Relaxed structures from a DFT study of these cases:
- MoCl5 adsorbed on amorphous SiO2 with 4.1 Si-CH3 per nm²
- the reaction MoCl5 → MoCl4* + Cl* (opening one of the surface's Si-O bonds) on amorphous SiO2 with 4.1 Si-CH3 per nm²
- the reaction MoCl5 → MoCl4(CH3)* + Cl* (in which the surface's Si-C bond parts, with what it took from the surface in brackets) on amorphous SiO2 with 4.1 Si-CH3 per nm²

They can include metastable forms and reference structures, such as a clean host or a free molecule. Learned potentials proposed many of the starting structures, and made any amorphous part.

A slab (C6Cl5H24MoO54Si29, net moment 1 μB), relaxed in r2SCAN+rVV10 with the first 34 atoms held:
119
Lattice="12.0481 0 0 -0.1842 12.0409 0 0 0 30" pbc="T T F"
H 6.495 8.504 6
H 1.397 2.37 6.221
H 5.891 4.253 6.189
H 11.44 11.547 6.236
O 0.269 11.59 6.618
O 0.771 2.226 6.933
O 8.161 3.645 7.092
H 10.634 4.226 7.212
Si 6.606 3.958 7.436
Si 6.571 8.685 7.449
Si 0.771 0.764 7.654
O 7.192 10.182 7.744
H 2.94 4.14 7.884
Si 9.444 3.98 8.027
O 5.941 2.668 8.148
O 7.549 7.546 8.092
O 5.076 8.57 8.086
O 2.237 0.405 8.21
O 6.488 5.182 8.481
O 9.145 0.083 8.704
O 11.695 0.874 8.784
O 9.067 5.368 8.81
O 3.884 10.753 8.875
O 9.703 2.679 8.951
Si 7.654 6.183 8.968
Si 7.948 10.878 9
Si 3.326 0.06 9.346
Si 10.2 1.178 9.301
Si 4.285 9.267 9.312
O 8.806 9.659 9.647
O 2.968 8.441 9.835
O 6.863 11.426 10.101
O 5.329 9.28 10.562
O 2.308 11.819 10.685
Si 2.991 4.306 9.336
O 2.979 5.9 9.489
O 4.47 1.165 9.66
Si 5.355 2.521 9.667
O 4.361 3.745 9.985
O 1.77 3.63 10.168
O 7.328 6.46 10.525
Si 2.847 7.034 10.601
O 6.514 2.633 10.814
O 10.333 1.082 10.902
Si 9.23 9.485 11.2
O 1.423 6.831 11.356
O 10.716 10.036 11.419
O 11.711 3.262 11.599
O 4.148 7.032 11.585
Si 1.282 3.342 11.689
O 9.044 7.976 11.718
Si 7.109 11.453 11.709
O 9.024 3.135 11.829
Si 10.445 2.32 11.944
Si 4.983 8.4 11.917
Si 7.572 2.412 12.025
Si 7.705 7.089 11.961
Si 2.031 0.325 12.13
O 7.913 0.843 12.061
O 8.218 10.364 12.09
O 1.986 1.959 12.207
O 0.341 11.865 12.351
O 6.426 7.963 12.515
O 1.657 4.602 12.676
Si 11.473 10.603 12.727
O 5.89 11.208 12.743
Si 1.174 6.161 12.821
O 3.971 9.252 12.852
O 8.062 5.981 13.059
O 0.372 9.365 13.159
O 2.799 11.671 13.249
O 10.74 1.747 13.415
O 7.056 2.728 13.538
O 11.724 6.207 13.459
O 1.955 7.203 13.819
O 10.417 11.165 13.841
Si 3.384 10.312 13.931
H 10.422 4.321 14.162
H 8.951 3.436 14.296
Si 1.168 8.563 14.318
Si 6 11.186 14.401
Si 10.311 0.614 14.494
Si 8.572 5.833 14.61
C 9.502 4.244 14.743
H 8.312 10.309 14.69
O 8.745 0.932 14.813
H 7.078 9.063 14.752
O 6.201 0.673 14.917
Si 7.356 1.797 14.881
O 2.269 9.594 14.87
O 4.569 10.66 14.948
Si 11.307 6.684 15.005
O 9.71 6.973 14.98
C 7.313 10.084 15.053
H 6.299 5.394 15.392
O 0.037 8.087 15.365
Cl 2.106 2.756 15.478
H 6.73 7.086 15.619
C 7.103 6.063 15.704
H 9.766 3.981 15.765
H 0.276 0.501 15.889
H 11.898 4.453 15.978
C 11.27 0.73 16.053
H 7.311 10.127 16.146
C 11.913 5.495 16.286
H 11.206 1.729 16.486
C 7.179 2.722 16.46
H 6.235 3.268 16.467
H 0.899 5.76 16.522
H 7.972 3.424 16.692
H 10.879 0.015 16.781
H 7.324 5.874 16.756
Cl 3.92 4.77 17.118
Cl 3.999 0.83 17.237
H 11.335 5.594 17.208
H 7.134 1.98 17.262
Mo 3.013 2.773 17.601
Cl 0.968 2.835 18.5
Cl 3.929 2.924 19.717

A slab (C6H24O54Si29), relaxed in r2SCAN+rVV10 with the first 34 atoms held:
113
Lattice="12.0481 0 0 -0.1842 12.0409 0 0 0 30" pbc="T T F"
H 6.495 8.504 6
H 1.397 2.37 6.221
H 5.891 4.253 6.189
H 11.44 11.547 6.236
O 0.269 11.59 6.618
O 0.771 2.226 6.933
O 8.161 3.645 7.092
H 10.634 4.226 7.212
Si 6.606 3.958 7.436
Si 6.571 8.685 7.449
Si 0.771 0.764 7.654
O 7.192 10.182 7.744
H 2.94 4.14 7.884
Si 9.444 3.98 8.027
O 5.941 2.668 8.148
O 7.549 7.546 8.092
O 5.076 8.57 8.086
O 2.237 0.405 8.21
O 6.488 5.182 8.481
O 9.145 0.083 8.704
O 11.695 0.874 8.784
O 9.067 5.368 8.81
O 3.884 10.753 8.875
O 9.703 2.679 8.951
Si 7.654 6.183 8.968
Si 7.948 10.878 9
Si 3.326 0.06 9.346
Si 10.2 1.178 9.301
Si 4.285 9.267 9.312
O 8.806 9.659 9.647
O 2.968 8.441 9.835
O 6.863 11.426 10.101
O 5.329 9.28 10.562
O 2.308 11.819 10.685
Si 2.997 4.305 9.335
O 2.988 5.9 9.477
O 4.468 1.165 9.659
Si 5.356 2.518 9.667
O 4.366 3.745 9.985
O 1.779 3.63 10.171
O 7.331 6.454 10.528
Si 2.849 7.03 10.593
O 6.512 2.622 10.815
O 10.333 1.085 10.901
Si 9.223 9.485 11.204
O 1.422 6.817 11.338
O 10.703 10.047 11.439
O 11.709 3.27 11.582
O 4.148 7.028 11.579
Si 1.28 3.339 11.688
O 9.043 7.974 11.716
Si 7.104 11.454 11.711
O 9.016 3.141 11.821
Si 10.44 2.333 11.932
Si 4.982 8.396 11.915
Si 7.571 2.406 12.026
Si 7.705 7.087 11.964
Si 2.027 0.32 12.131
O 7.923 0.838 12.066
O 8.204 10.355 12.093
O 1.975 1.955 12.215
O 0.339 11.859 12.355
O 6.423 7.958 12.513
O 1.653 4.596 12.683
Si 11.459 10.611 12.749
O 5.883 11.218 12.743
Si 1.17 6.158 12.805
O 3.969 9.247 12.848
O 8.063 5.991 13.075
O 0.339 9.363 13.191
O 2.795 11.663 13.247
O 10.736 1.772 13.406
O 11.719 6.208 13.438
O 7.053 2.72 13.538
O 1.952 7.202 13.798
Si 3.384 10.306 13.931
O 10.416 11.195 13.865
H 10.399 4.315 14.168
H 8.92 3.447 14.293
Si 1.165 8.552 14.324
Si 5.998 11.183 14.404
Si 10.322 0.654 14.504
Si 8.571 5.841 14.627
H 7.116 9.066 14.685
H 8.319 10.343 14.719
C 9.481 4.241 14.752
O 6.215 0.664 14.93
O 8.762 0.968 14.851
Si 7.35 1.804 14.894
O 2.27 9.582 14.865
O 4.568 10.654 14.944
Si 11.325 6.652 14.999
O 9.732 6.957 15
C 7.316 10.078 15.04
O 0.06 8.045 15.385
H 6.32 5.396 15.501
H 6.717 7.11 15.582
C 7.116 6.105 15.732
H 0.363 0.722 15.775
H 9.744 3.961 15.77
H -0.043 4.396 15.83
C 11.35 0.825 16.017
H 7.279 10.072 16.132
C 11.961 5.411 16.22
H 11.202 1.798 16.49
C 7.125 2.744 16.458
H 6.095 3.102 16.51
H 0.924 5.71 16.503
H 7.791 3.583 16.62
H 11.1 0.051 16.744
H 7.375 6.005 16.788
H 11.359 5.401 17.132
H 7.26 2.034 17.278

A slab (C6Cl5H24MoO54Si29, net moment 1 μB), relaxed in r2SCAN+rVV10 with the first 34 atoms held:
119
Lattice="12.0481 0 0 -0.1842 12.0409 0 0 0 30" pbc="T T F"
H 6.495 8.504 6
H 1.397 2.37 6.221
H 5.891 4.253 6.189
H 11.44 11.547 6.236
O 0.269 11.59 6.618
O 0.771 2.226 6.933
O 8.161 3.645 7.092
H 10.634 4.226 7.212
Si 6.606 3.958 7.436
Si 6.571 8.685 7.449
Si 0.771 0.764 7.654
O 7.192 10.182 7.744
H 2.94 4.14 7.884
Si 9.444 3.98 8.027
O 5.941 2.668 8.148
O 7.549 7.546 8.092
O 5.076 8.57 8.086
O 2.237 0.405 8.21
O 6.488 5.182 8.481
O 9.145 0.083 8.704
O 11.695 0.874 8.784
O 9.067 5.368 8.81
O 3.884 10.753 8.875
O 9.703 2.679 8.951
Si 7.654 6.183 8.968
Si 7.948 10.878 9.001
Si 3.326 0.06 9.347
Si 10.2 1.178 9.301
Si 4.285 9.267 9.312
O 8.806 9.659 9.647
O 2.968 8.441 9.835
O 6.863 11.426 10.101
O 5.329 9.28 10.562
O 2.308 11.819 10.685
Si 2.995 4.304 9.335
O 2.988 5.899 9.481
O 4.469 1.164 9.659
Si 5.356 2.518 9.667
O 4.365 3.744 9.985
O 1.775 3.628 10.169
O 7.331 6.457 10.528
Si 2.853 7.03 10.596
O 6.516 2.623 10.811
O 10.342 1.091 10.902
Si 9.234 9.491 11.201
O 1.431 6.811 11.352
O 10.712 10.053 11.437
O 11.714 3.279 11.601
O 4.154 7.03 11.581
Si 1.288 3.34 11.69
O 9.05 7.978 11.711
Si 7.107 11.45 11.712
O 9.018 3.141 11.821
Si 10.444 2.336 11.938
Si 4.981 8.403 11.917
Si 7.571 2.405 12.026
Si 7.701 7.108 11.954
Si 2.034 0.32 12.133
O 7.921 0.837 12.063
O 8.215 10.358 12.09
O 1.974 1.952 12.211
O 0.356 11.84 12.382
O 6.426 7.972 12.513
O 1.693 4.589 12.681
O 5.895 11.194 12.749
Si 1.213 6.149 12.825
O 3.964 9.25 12.846
Si 11.453 10.606 12.762
O 8.065 6.009 13.07
O 0.297 9.336 13.218
O 2.823 11.681 13.24
O 10.729 1.772 13.412
O 7.054 2.725 13.534
O 11.778 6.167 13.495
O 1.989 7.222 13.794
Si 3.393 10.321 13.925
O 10.403 11.198 13.864
H 10.407 4.278 14.204
H 8.869 3.496 14.266
Si 1.176 8.552 14.327
Si 6.007 11.177 14.412
Si 10.306 0.655 14.511
Si 8.649 5.874 14.575
H 8.308 10.268 14.667
C 9.466 4.247 14.752
O 6.202 0.665 14.909
O 8.747 0.976 14.852
Si 7.331 1.812 14.899
O 9.774 6.996 14.943
H 7.057 9.045 14.875
O 2.258 9.615 14.851
O 4.574 10.645 14.949
Si 11.363 6.641 15.038
C 7.321 10.085 15.081
O 0.123 8.015 15.428
H 4.268 7.412 15.611
H 0.344 0.697 15.79
H 9.668 3.961 15.78
H 11.939 4.386 15.93
Cl 7.089 6.184 15.861
C 11.332 0.82 16.025
H 7.367 10.208 16.167
C 11.854 5.401 16.315
H 6.093 3.22 16.427
H 11.199 1.797 16.493
C 7.078 2.749 16.454
Cl 3.471 5.03 16.48
C 4.341 7.849 16.602
H 7.803 3.517 16.697
H 0.784 5.689 16.702
H 5.212 8.483 16.729
H 11.064 0.056 16.759
H 3.439 8.444 16.828
H 11.155 5.395 17.155
H 7.064 2.018 17.267
Mo 4.008 6.5 18.175
Cl 5.427 4.928 18.968
Cl 2.012 6.684 19.117
Cl 5.146 8.063 19.409
